Relaxed point defects in PbSnTe2 (R-3m)

Each is one defect in a periodic cell, named by the atoms that it adds and removes. Nearby atoms may have rearranged, and its site needn't be the most stable one. Unless it was free, the lattice is the bulk crystal's, which may come from another functional.

In in place of one Sn atom (InPb24Sn23Te48, charge -1), relaxed in r2SCAN+rVV10:
96
Lattice="4.5342 -13.0891 -7.4061 9.0684 -10.4713 7.4061 -11.3355 -11.7802 0" pbc="T T T"
Te -4.511 -23.554 -5.468
Te -2.267 -19.633 -5.488
Te 2.27 -19.63 -5.488
Te 0 -15.706 -5.492
Te 4.54 -15.706 -5.485
Te 2.263 -11.78 -5.489
Sn -0.001 -26.179 -3.7
Sn -2.262 -22.254 -3.699
Sn 2.269 -22.253 -3.704
Sn -4.537 -18.327 -3.702
Sn 0.003 -18.325 -3.7
Sn 4.536 -18.326 -3.7
Sn 9.07 -18.322 -3.699
Sn -2.269 -14.399 -3.701
Sn 2.267 -14.397 -3.702
Sn 6.803 -14.397 -3.699
Sn 0.002 -10.475 -3.702
Sn 4.534 -10.477 -3.704
Sn 2.268 -6.548 -3.7
Te 0.014 -28.815 -1.925
Te -2.259 -24.871 -1.906
Te 2.26 -24.874 -1.912
Te 6.757 -24.849 -1.884
Te -4.532 -20.946 -1.911
Te 0.011 -20.938 -1.908
Te 4.534 -20.941 -1.912
Te 9.068 -20.949 -1.913
Te -6.805 -16.999 -1.928
Te -2.287 -17.03 -1.934
Te 2.271 -17.019 -1.917
Te 6.801 -17.017 -1.911
Te -4.53 -13.089 -1.908
Te -0.004 -13.094 -1.918
Te 4.534 -13.091 -1.909
Te -2.261 -9.173 -1.912
Te 2.265 -9.168 -1.915
Te -0.002 -5.238 -1.913
Pb 4.538 -31.424 0.007
Pb 2.262 -27.486 0.002
Pb 6.804 -27.483 -0.014
Pb 0.009 -23.565 0
Pb 4.548 -23.573 -0.017
Pb 9.063 -23.575 -0.017
Pb -2.266 -19.628 -0.003
Pb 2.272 -19.636 0.005
Pb 6.803 -19.635 0.001
Pb 11.333 -19.633 0
Pb -9.065 -15.71 -0.001
Pb -4.536 -15.717 -0.002
Pb 0.015 -15.699 0.016
Pb 4.536 -15.7 0.016
Pb 9.055 -15.698 0.021
Pb -6.799 -11.775 0.004
Pb -2.268 -11.779 0.006
Pb 2.276 -11.791 0.02
Pb 6.797 -11.787 0.02
Pb 0.001 -7.854 0.002
Pb 4.535 -7.877 0.017
Pb -4.532 -7.836 -0.012
Pb -2.272 -3.918 -0.012
Te 2.259 -30.112 1.91
Te 0.01 -26.176 1.913
Te 4.526 -26.179 1.91
Te -2.271 -22.251 1.915
Te 6.806 -22.252 1.914
Te 2.255 -22.234 1.93
Te -4.535 -18.322 1.914
Te 0.002 -18.328 1.918
Te 4.539 -18.321 1.917
Te 9.07 -18.331 1.915
Te -6.806 -14.401 1.912
Te -2.271 -14.401 1.909
Te 2.223 -14.421 1.882
Te 6.845 -14.423 1.884
Te -4.529 -10.492 1.932
Te 0.005 -10.469 1.917
Te 4.532 -10.416 1.886
Te 2.266 -6.536 1.915
Sn 2.266 -24.87 3.703
Sn 4.538 -20.951 3.702
Sn 0.01 -20.944 3.705
Sn -2.274 -17.02 3.705
Sn 2.276 -17.003 3.706
Sn 6.794 -17.007 3.706
Sn 0.008 -13.1 3.7
In 4.535 -13.092 3.705
Sn 9.056 -13.084 3.704
Sn 2.277 -9.173 3.706
Sn 6.8 -9.178 3.705
Te 0.005 -23.559 5.499
Te -2.266 -19.632 5.495
Te 2.272 -19.639 5.493
Te 4.539 -15.765 5.529
Te 0.008 -15.715 5.492
Te 6.849 -11.759 5.527
Pb 9.055 -10.484 7.394

In in place of one Sn atom (InPb24Sn23Te48, atomic moments summing to 0.6 μB), relaxed in r2SCAN+rVV10:
96
Lattice="4.5342 -13.0891 -7.4061 9.0684 -10.4713 7.4061 -11.3355 -11.7802 0" pbc="T T T"
Te -4.537 -23.566 -5.491
Te -2.266 -19.629 -5.488
Te 2.268 -19.63 -5.49
Te -0.002 -15.706 -5.492
Te 4.535 -15.702 -5.494
Te 2.268 -11.78 -5.49
Sn -0.002 -26.174 -3.703
Sn -2.271 -22.251 -3.707
Sn 2.268 -22.248 -3.703
Sn -4.529 -18.326 -3.697
Sn 0.001 -18.323 -3.7
Sn 4.535 -18.324 -3.701
Sn -2.27 -14.395 -3.701
Sn 2.266 -14.397 -3.703
Sn 6.801 -14.4 -3.702
Sn 0.002 -10.474 -3.703
Sn 4.535 -10.475 -3.705
Sn 2.268 -6.55 -3.702
Te -0.004 -28.8 -1.912
Te -2.263 -24.866 -1.912
Te 2.271 -24.87 -1.915
Te 6.814 -24.87 -1.915
Te -4.534 -20.947 -1.914
Te -0.001 -20.944 -1.914
Te 4.53 -20.946 -1.911
Te 9.071 -20.946 -1.913
Te -6.801 -17.015 -1.911
Te -2.263 -17.014 -1.913
Te 2.266 -17.017 -1.917
Te 6.806 -17.02 -1.913
Te -4.539 -13.089 -1.914
Te -0.002 -13.094 -1.912
Te 4.534 -13.088 -1.911
Te -2.266 -9.165 -1.911
Te 2.267 -9.166 -1.914
Te 0.006 -5.237 -1.913
Pb 4.537 -31.419 0.004
Pb 2.26 -27.486 0.003
Pb 6.805 -27.486 -0.007
Pb 0.009 -23.562 -0.002
Pb 4.552 -23.585 -0.013
Pb 9.069 -23.557 0.001
Pb -2.265 -19.631 -0.001
Pb 2.267 -19.633 0.002
Pb 6.802 -19.635 0
Pb 11.336 -19.634 0.002
Pb -4.534 -15.704 -0.001
Pb 0.019 -15.689 0.02
Pb 4.532 -15.712 -0.001
Pb 9.051 -15.683 0.014
Pb -6.801 -11.783 0.003
Pb -2.266 -11.777 0
Pb 2.265 -11.784 0.01
Pb 6.796 -11.782 0.01
Pb 0 -7.854 0.001
Pb 4.537 -7.88 0.007
Pb -4.535 -7.826 -0.006
Pb -2.268 -3.924 -0.008
Pb 2.267 -3.928 0.003
Te 2.271 -30.105 1.914
Te -0.006 -26.177 1.915
Te 4.53 -26.18 1.914
Te -2.264 -22.252 1.912
Te 2.273 -22.246 1.914
Te 6.799 -22.248 1.916
Te -4.539 -18.321 1.908
Te -0.004 -18.325 1.914
Te 4.536 -18.321 1.914
Te 9.071 -18.322 1.914
Te -6.798 -14.397 1.916
Te -2.266 -14.395 1.915
Te 2.283 -14.398 1.92
Te 6.789 -14.399 1.917
Te -4.533 -10.47 1.913
Te -0.003 -10.468 1.917
Te 4.531 -10.472 1.928
Te 2.267 -6.543 1.912
Sn 2.266 -24.871 3.703
Sn -4.532 -20.94 3.702
Sn 0.005 -20.941 3.704
Sn 4.537 -20.939 3.704
Sn -2.271 -17.018 3.704
Sn 2.268 -17.02 3.704
Sn 6.799 -17.015 3.702
Sn 0.009 -13.094 3.704
In 4.534 -13.089 3.703
Sn 9.056 -13.084 3.705
Sn 2.272 -9.163 3.709
Sn 4.535 -5.241 3.703
Te 0.001 -23.56 5.493
Te -2.263 -19.631 5.497
Te 2.274 -19.637 5.497
Te -0.001 -15.71 5.494
Te 4.535 -15.706 5.477
Te 6.784 -11.78 5.49
Pb 9.049 -10.489 7.387

In in place of one Sn atom (InPb24Sn23Te48, charge +1), relaxed in r2SCAN+rVV10:
96
Lattice="4.5342 -13.0891 -7.4061 9.0684 -10.4713 7.4061 -11.3355 -11.7802 0" pbc="T T T"
Te -4.562 -23.578 -5.514
Te -2.27 -19.63 -5.486
Te 2.263 -19.633 -5.49
Te -0.009 -15.71 -5.488
Te 4.531 -15.7 -5.499
Te 2.272 -11.778 -5.489
Sn -0.004 -26.173 -3.706
Sn -6.798 -22.252 -3.707
Sn -2.282 -22.254 -3.717
Sn 2.261 -22.249 -3.703
Sn -4.521 -18.326 -3.69
Sn -0.009 -18.327 -3.699
Sn 4.53 -18.324 -3.703
Sn -2.277 -14.395 -3.696
Sn 2.261 -14.4 -3.704
Sn 6.801 -14.402 -3.708
Sn -0.001 -10.475 -3.703
Sn 2.269 -6.553 -3.705
Te -0.023 -28.79 -1.902
Te -2.267 -24.864 -1.918
Te 2.28 -24.87 -1.917
Te 6.867 -24.891 -1.948
Te -0.018 -20.956 -1.923
Te 4.524 -20.952 -1.912
Te -4.535 -20.949 -1.918
Te 9.072 -20.945 -1.911
Te -6.798 -17.03 -1.896
Te -2.241 -16.999 -1.888
Te 2.255 -17.021 -1.918
Te 6.81 -17.024 -1.919
Te -4.551 -13.094 -1.92
Te -0.001 -13.097 -1.907
Te 4.533 -13.087 -1.916
Te -2.272 -9.164 -1.908
Te 2.266 -9.165 -1.915
Te 0.012 -5.236 -1.913
Pb 0.007 -31.413 0.003
Pb 4.529 -31.415 -0.003
Pb -2.282 -27.457 -0.002
Pb 2.256 -27.491 0.002
Pb 6.798 -27.494 0.003
Pb 0.007 -23.56 -0.003
Pb 4.543 -23.594 0.002
Pb 9.07 -23.543 0.026
Pb -2.264 -19.637 0.001
Pb 2.255 -19.639 -0.003
Pb 6.799 -19.635 0
Pb -4.534 -15.691 -0.001
Pb 0.009 -15.69 0.018
Pb 4.525 -15.725 -0.026
Pb -6.806 -11.799 0.001
Pb -2.273 -11.782 -0.007
Pb 2.255 -11.776 -0.006
Pb 6.799 -11.777 -0.006
Pb -0.004 -7.855 0
Pb 4.54 -7.874 -0.011
Pb -4.545 -7.835 0.01
Pb -2.263 -3.934 0.006
Pb 2.267 -3.929 0.008
Te 2.284 -30.097 1.92
Te -0.019 -26.181 1.917
Te 4.53 -26.185 1.921
Te -2.259 -22.254 1.908
Te 2.283 -22.259 1.903
Te 6.789 -22.245 1.919
Te -4.542 -18.319 1.9
Te -0.012 -18.328 1.911
Te 4.526 -18.324 1.911
Te 9.074 -18.319 1.913
Te -6.79 -14.396 1.922
Te -2.267 -14.395 1.92
Te 6.73 -14.378 1.95
Te -4.542 -10.459 1.896
Te -0.015 -10.473 1.913
Te 2.266 -6.548 1.908
Te 2.351 -14.371 1.96
Te 4.531 -10.532 1.974
Sn 2.263 -24.876 3.704
Sn -4.531 -20.916 3.696
Sn -0.005 -20.944 3.705
Sn 4.529 -20.934 3.709
Sn -2.268 -17.019 3.702
Sn 2.258 -17.048 3.707
Sn 6.806 -17.035 3.699
Sn 0.002 -13.092 3.705
In 4.534 -13.089 3.704
Sn 9.06 -13.088 3.701
Sn 2.257 -9.149 3.708
Sn 4.534 -5.25 3.696
Te 4.533 -15.651 5.433
Te -0.003 -23.565 5.488
Te -2.26 -19.633 5.499
Te 2.272 -19.643 5.503
Te -0.013 -15.708 5.497
Te 6.715 -11.809 5.45
Pb 9.059 -10.49 7.391

One Te vacancy (Pb16Sn16Te31), relaxed in r2SCAN+rVV10:
63
Lattice="9.0684 -5.2357 -7.4061 0 10.4713 -7.4061 18.1368 10.4713 -7.4061" pbc="T T T"
Te 22.78 13.152 -20.294
Sn 24.85 14.347 -18.58
Sn 18.137 10.471 -18.404
Sn 22.732 10.56 -18.442
Sn 20.511 14.406 -18.442
Te 20.419 11.789 -16.751
Te 24.946 11.793 -16.741
Te 22.686 15.707 -16.741
Pb 9.068 5.236 -14.753
Pb 13.608 5.286 -14.816
Pb 22.666 5.286 -14.816
Pb 11.381 9.142 -14.816
Pb 15.837 9.144 -14.759
Pb 20.437 9.144 -14.759
Pb 24.892 9.142 -14.816
Pb 18.137 13.127 -14.759
Pb 15.91 16.986 -14.816
Pb 20.363 16.986 -14.816
Pb 18.137 5.218 -14.723
Pb 13.587 13.098 -14.723
Te 11.359 6.558 -12.964
Te 24.914 6.558 -12.964
Te 18.137 18.297 -12.964
Te 18.137 2.602 -12.909
Te 13.493 2.681 -12.888
Te 15.863 6.544 -12.933
Te 20.411 6.544 -12.933
Te 9.068 10.345 -12.888
Te 13.599 10.465 -12.933
Te 18.137 10.471 -12.947
Te 11.321 14.406 -12.909
Te 15.873 14.404 -12.933
Sn 11.423 3.876 -11.173
Sn 9.068 7.955 -11.173
Sn 18.137 7.875 -11.091
Sn 15.889 11.769 -11.091
Sn 20.385 11.769 -11.091
Sn 9.068 0.019 -11.037
Sn 13.542 0.089 -11.036
Sn 15.763 3.935 -11.036
Sn 4.551 7.844 -11.037
Sn 13.586 7.844 -11.037
Sn 6.848 11.683 -11.036
Sn 11.289 11.683 -11.036
Te 18.137 5.233 -9.37
Te 15.876 9.166 -9.358
Te 20.398 9.166 -9.358
Te 13.6 13.09 -9.37
Te 18.137 13.082 -9.358
Te 11.328 1.322 -9.335
Te 15.855 1.318 -9.345
Te 13.587 5.236 -9.335
Te 6.809 9.149 -9.335
Te 11.328 9.149 -9.335
Te 9.068 13.072 -9.345
Pb 9.068 3.183 -7.479
Pb 7.291 6.262 -7.479
Pb 10.846 6.262 -7.479
Pb 4.55 2.627 -7.317
Te 4.538 -0.006 -5.527
Te 2.264 3.933 -5.527
Te 6.815 3.935 -5.503
Te 4.536 2.619 -1.964
